Relaxed crystal structures

AgIn3As2S2 (P-4m2), relaxed in r2SCAN+rVV10:
{"group": "P-4m2", "cell": {"a": 4.205, "c": 11.831}, "sites": [["Ag", "1a", 0, 0, 0], ["In", "1d", 0, 0, 0.5], ["In", "2f", 0.5, 0.5, 0.2386], ["As", "2g", 0, 0.5, 0.3689], ["S", "2g", 0, 0.5, 0.8788]]}

CdGaAsS (R3m), relaxed in r2SCAN+rVV10:
{"group": "R3m", "cell": {"a": 4.031, "c": 20.139}, "sites": [["Cd", "3a", 0, 0, 0], ["Ga", "3a", 0, 0, 0.4998], ["As", "3a", 0, 0, 0.871], ["S", "3a", 0, 0, 0.3844]]}

CdGaAsS (Pmn21), relaxed in r2SCAN+rVV10:
{"group": "Pmn2_1", "cell": {"a": 4.019, "b": 8.112, "c": 5.794}, "sites": [["Ga", "2a", 0, 0.1174, 0], ["Cd", "2a", 0, 0.6385, 0.0262], ["As", "2a", 0, 0.8833, 0.7381], ["S", "2a", 0, 0.3669, 0.7993]]}

CuIn2AsS2 (Cm), relaxed in r2SCAN+rVV10:
{"group": "Cm", "cell": {"a": 13.392, "b": 4.083, "c": 5.615, "beta": 114.32}, "sites": [["Cu", "2a", 0, 0, 0], ["In", "2a", 0.3285, 0, 0.2979], ["In", "2a", 0.657, 0, 0.6155], ["S", "2a", 0.4943, 0, 0.19], ["As", "2a", 0.8441, 0, 0.5895], ["S", "2a", 0.1479, 0, 0.8839]]}
